Relaxed structures from a DFT study of AlCl3 adsorbed on bare α-Al2O3(1-102)

They can include metastable forms and reference structures, such as a clean host or a free molecule. Learned potentials proposed many of the starting structures, and made any amorphous part.

A slab (61 Al, 3 Cl and 90 O atoms), relaxed in r2SCAN+rVV10 with the first 50 atoms held:
154
Lattice="10.7983 0 0 0.6738 11.2722 0 0 0 30" pbc="T T F"
O 1.942 0.214 5
O 6.597 0.615 5
O 8.556 2.468 5
O 2.412 2.869 5
O 4.371 4.723 5
O 9.026 5.123 5
O 10.985 6.977 5
O 4.841 7.378 5
O 6.8 9.231 5
O 0.657 9.632 5
Al 8.32 0.701 5.405
Al 1.066 1.7 5.405
Al 4.136 2.955 5.405
Al 7.68 3.955 5.405
Al 10.749 5.21 5.405
Al 3.495 6.209 5.405
Al 6.565 7.464 5.405
Al 10.109 8.464 5.405
Al 2.38 9.719 5.405
Al 5.924 10.718 5.405
O 10.227 0.906 5.92
O 4.373 1.151 5.92
O 6.042 3.16 5.92
O 10.987 3.405 5.92
O 1.858 5.415 5.92
O 6.802 5.66 5.92
O 8.472 7.669 5.92
O 2.618 7.914 5.92
O 4.287 9.924 5.92
O 9.231 10.169 5.92
Al 2.884 0.315 6.686
Al 6.163 1.457 6.686
Al 9.498 2.569 6.686
Al 1.978 3.712 6.686
Al 5.314 4.824 6.686
Al 8.592 5.966 6.686
Al 1.129 7.078 6.686
Al 4.408 8.221 6.686
Al 7.743 9.333 6.686
Al 11.021 10.475 6.686
O 7.975 1.323 7.135
O 1.775 1.754 7.135
O 3.791 3.577 7.135
O 8.389 4.008 7.135
O 10.404 5.831 7.135
O 4.204 6.263 7.135
O 6.22 8.086 7.135
O 10.818 8.517 7.135
O 2.035 10.34 7.135
O 6.633 10.772 7.135
O 5.486 1.726 8.409
O 10.096 2.151 8.41
O 1.304 3.982 8.412
O 5.908 4.408 8.409
O 7.916 6.238 8.411
O 1.724 6.663 8.417
O 3.731 8.484 8.411
O 8.341 8.914 8.414
O 10.348 10.741 8.412
O 4.152 11.169 8.41
Al 8.592 0.924 8.802
Al 1.107 2.054 8.804
Al 4.409 3.184 8.803
Al 7.716 4.308 8.803
Al 11.024 5.442 8.806
Al 3.533 6.567 8.806
Al 6.834 7.692 8.806
Al 10.153 8.812 8.805
Al 2.655 9.937 8.8
Al 5.962 11.065 8.804
O 7.097 0.091 9.494
O 1.233 0.345 9.502
O 2.912 2.348 9.5
O 7.848 2.598 9.492
O 9.526 4.607 9.489
O 3.662 4.857 9.499
O 5.34 6.861 9.502
O 10.28 7.112 9.509
O 1.159 9.112 9.51
O 6.091 9.361 9.501
Al 3.038 0.641 10.188
Al 6.348 1.769 10.18
Al 9.657 2.903 10.179
Al 2.168 4.027 10.191
Al 5.466 5.155 10.194
Al 8.775 6.28 10.188
Al 1.291 7.405 10.219
Al 4.601 8.524 10.21
Al 7.904 9.653 10.191
Al 11.21 10.784 10.194
O 4.847 0.541 10.574
O 9.457 0.966 10.578
O 0.667 2.8 10.577
O 5.272 3.225 10.576
O 7.276 5.05 10.574
O 1.088 5.479 10.587
O 3.098 7.313 10.6
O 7.696 7.735 10.589
O 9.717 9.557 10.584
O 3.51 9.981 10.565
O 6.968 1.369 11.844
O 8.985 3.195 11.845
O 9.391 5.875 11.845
O 2.346 0.913 11.87
O 2.785 3.613 11.859
O 4.804 5.45 11.865
O 0.645 7.702 11.908
O 5.19 8.157 11.892
O 7.246 9.955 11.858
O 1.011 10.387 11.89
Al 5.457 0.108 12.293
Al 8.763 1.258 12.28
Al 1.272 2.387 12.298
Al 4.604 3.502 12.303
Al 7.872 4.631 12.296
Al 0.4 5.736 12.308
Al 3.723 6.924 12.343
Al 6.984 8.015 12.316
Al 10.346 9.124 12.288
Al 2.842 10.22 12.262
O 10.572 1.569 13.045
O 4.619 10.585 13.026
O 4.734 1.794 13.054
O 6.39 3.795 13.065
O 0.54 4.031 13.08
O 2.214 6.029 13.078
O 7.15 6.306 13.064
O 8.869 8.324 13.092
O 2.958 8.57 13.132
O 9.6 10.796 13.086
Al 3.138 0.987 13.556
Al 6.621 1.989 13.583
Al 9.69 3.253 13.586
Al 2.447 4.231 13.601
Al 5.514 5.497 13.599
Al 9.024 6.499 13.574
Al 7.955 10.001 13.596
Al 11.369 11.12 13.609
Al 1.356 7.609 13.731
Al 4.863 8.793 13.788
O 6.395 0.219 13.972
O 8.35 2.068 13.968
O 2.215 2.438 13.981
O 4.169 4.315 13.992
O 8.796 4.724 13.975
O 10.732 6.54 13.971
O 4.655 6.978 14.007
O 6.629 8.834 13.988
O 2.386 11.041 13.994
O 0.618 9.272 14.094
Al 2.025 9.772 15.274
Cl 4.22 9.806 15.902
Cl 1.929 7.649 16.025
Cl 11.433 11.21 16.236

A slab (60 Al and 90 O atoms), relaxed in r2SCAN+rVV10 with the first 50 atoms held:
150
Lattice="10.7983 0 0 0.6738 11.2722 0 0 0 26" pbc="T T F"
O 1.942 0.214 5
O 6.597 0.615 5
O 8.556 2.468 5
O 2.412 2.869 5
O 4.371 4.723 5
O 9.026 5.123 5
O 10.985 6.977 5
O 4.841 7.378 5
O 6.8 9.231 5
O 0.657 9.632 5
Al 8.32 0.701 5.405
Al 1.066 1.7 5.405
Al 4.136 2.955 5.405
Al 7.68 3.955 5.405
Al 10.749 5.21 5.405
Al 3.495 6.209 5.405
Al 6.565 7.464 5.405
Al 10.109 8.464 5.405
Al 2.38 9.719 5.405
Al 5.924 10.718 5.405
O 10.227 0.906 5.92
O 4.373 1.151 5.92
O 6.042 3.16 5.92
O 10.987 3.405 5.92
O 1.858 5.415 5.92
O 6.802 5.66 5.92
O 8.472 7.669 5.92
O 2.618 7.914 5.92
O 4.287 9.924 5.92
O 9.231 10.169 5.92
Al 2.884 0.315 6.686
Al 6.163 1.457 6.686
Al 9.498 2.569 6.686
Al 1.978 3.712 6.686
Al 5.314 4.824 6.686
Al 8.592 5.966 6.686
Al 1.129 7.078 6.686
Al 4.408 8.221 6.686
Al 7.743 9.333 6.686
Al 11.021 10.475 6.686
O 7.975 1.323 7.135
O 1.775 1.754 7.135
O 3.791 3.577 7.135
O 8.389 4.008 7.135
O 10.404 5.831 7.135
O 4.204 6.263 7.135
O 6.22 8.086 7.135
O 10.818 8.517 7.135
O 2.035 10.34 7.135
O 6.633 10.772 7.135
O 5.486 1.725 8.412
O 10.094 2.151 8.412
O 1.302 3.979 8.412
O 5.91 4.406 8.412
O 7.915 6.234 8.412
O 1.725 6.66 8.412
O 3.731 8.488 8.412
O 8.339 8.915 8.412
O 10.345 10.743 8.412
O 4.154 11.169 8.412
Al 8.593 0.927 8.804
Al 1.105 2.052 8.804
Al 4.408 3.181 8.804
Al 7.719 4.306 8.804
Al 11.022 5.436 8.804
Al 3.534 6.561 8.804
Al 6.838 7.69 8.804
Al 10.148 8.815 8.804
Al 2.653 9.945 8.804
Al 5.963 11.07 8.804
O 7.096 0.096 9.498
O 1.234 0.345 9.498
O 2.912 2.35 9.498
O 7.848 2.599 9.498
O 9.525 4.604 9.497
O 3.663 4.854 9.498
O 5.341 6.859 9.498
O 10.277 7.108 9.498
O 1.156 9.113 9.498
O 6.092 9.363 9.498
Al 3.041 0.643 10.192
Al 6.351 1.768 10.192
Al 9.654 2.897 10.192
Al 2.167 4.022 10.192
Al 5.47 5.152 10.192
Al 8.78 6.277 10.192
Al 1.285 7.406 10.192
Al 4.596 8.531 10.192
Al 7.899 9.661 10.192
Al 11.21 10.786 10.192
O 4.85 0.543 10.584
O 9.458 0.97 10.583
O 0.665 2.798 10.583
O 5.273 3.224 10.583
O 7.279 5.052 10.583
O 1.089 5.479 10.583
O 3.095 7.307 10.584
O 7.702 7.733 10.583
O 9.708 9.561 10.583
O 3.518 9.988 10.583
O 2.371 0.941 11.861
O 6.969 1.373 11.861
O 8.985 3.196 11.861
O 2.785 3.627 11.861
O 4.8 5.45 11.861
O 9.398 5.882 11.861
O 0.616 7.704 11.861
O 5.214 8.136 11.861
O 7.229 9.959 11.861
O 1.029 10.39 11.861
Al 5.445 0.125 12.31
Al 8.781 1.237 12.31
Al 1.26 2.38 12.309
Al 4.597 3.491 12.309
Al 7.874 4.634 12.309
Al 0.412 5.746 12.31
Al 3.689 6.888 12.31
Al 7.026 8 12.31
Al 10.303 9.143 12.309
Al 2.841 10.254 12.309
O 10.57 1.544 13.075
O 4.718 1.789 13.075
O 6.386 3.799 13.074
O 0.533 4.043 13.075
O 2.201 6.053 13.076
O 7.147 6.298 13.075
O 8.815 8.307 13.075
O 2.962 8.552 13.075
O 4.63 10.562 13.075
O 9.576 10.807 13.076
Al 3.08 0.994 13.59
Al 6.623 1.994 13.59
Al 9.693 3.249 13.59
Al 2.439 4.248 13.59
Al 5.509 5.503 13.59
Al 9.052 6.503 13.59
Al 1.325 7.758 13.59
Al 4.868 8.757 13.59
Al 7.938 10.012 13.59
Al 0.683 11.012 13.59
O 6.389 0.227 13.995
O 8.347 2.081 13.995
O 2.204 2.481 13.994
O 4.162 4.335 13.995
O 8.818 4.736 13.994
O 10.775 6.59 13.995
O 4.633 6.99 13.995
O 6.591 8.844 13.995
O 11.247 9.244 13.994
O 2.406 11.098 13.995
